Relaxed crystal structures

Na9Tl3Bi4 (Pm-3m), relaxed in r2SCAN+rVV10:
{"group": "Pm-3m", "cell": {"a": 7.585}, "sites": [["Na", "8g", 0.2522, 0.2522, 0.2522], ["Na", "1a", 0, 0, 0], ["Tl", "3c", 0, 0.5, 0.5], ["Bi", "1b", 0.5, 0.5, 0.5], ["Bi", "3d", 0.5, 0, 0]]}

Ba2AgBi (Fm-3m), relaxed in HSEsol:
{"group": "Fm-3m", "cell": {"a": 8.316}, "sites": [["Ba", "8c", 0.25, 0.25, 0.25], ["Ag", "4b", 0.5, 0.5, 0.5], ["Bi", "4a", 0, 0, 0]]}

Ba5AgBi3 (P63/mcm), relaxed in r2SCAN+rVV10:
{"group": "P6_3/mcm", "cell": {"a": 10.285, "c": 7.895}, "sites": [["Ba", "4d", "1/3", "2/3", 0], ["Ba", "6g", 0.2644, 0, 0.25], ["Bi", "6g", 0.6128, 0, 0.25], ["Ag", "2b", 0, 0, 0]]}

BaTlBi (F-43m), relaxed in r2SCAN+rVV10:
{"group": "F-43m", "cell": {"a": 7.954}, "sites": [["Bi", "4a", 0, 0, 0], ["Tl", "4b", 0.5, 0.5, 0.5], ["Ba", "4c", 0.25, 0.25, 0.25]]}

BaTlBi (P3m1), relaxed in r2SCAN+rVV10:
{"group": "P3m1", "cell": {"a": 5.002, "c": 5.181}, "sites": [["Ba", "1a", 0, 0, 0], ["Tl", "1b", "1/3", "2/3", 0.3619], ["Bi", "1c", "2/3", "1/3", 0.6076]]}

Ba2AgBi (Cmcm), relaxed in r2SCAN+rVV10:
{"group": "Cmcm", "cell": {"a": 4.822, "b": 28.449, "c": 5.038}, "sites": [["Ag", "4c", 0, 0.0223, 0.25], ["Ba", "4c", 0, 0.1925, 0.25], ["Ba", "4c", 0, 0.4359, 0.25], ["Bi", "4c", 0, 0.3196, 0.25]]}

Ba2AgBi (Amm2), relaxed in r2SCAN+rVV10:
{"group": "Amm2", "cell": {"a": 5.03, "b": 4.794, "c": 12.769}, "sites": [["Ba", "2a", 0, 0, 0.138], ["Bi", "2a", 0, 0, 0.4248], ["Ba", "2b", 0.5, 0, 0.8659], ["Ag", "2b", 0.5, 0, 0.5789]]}
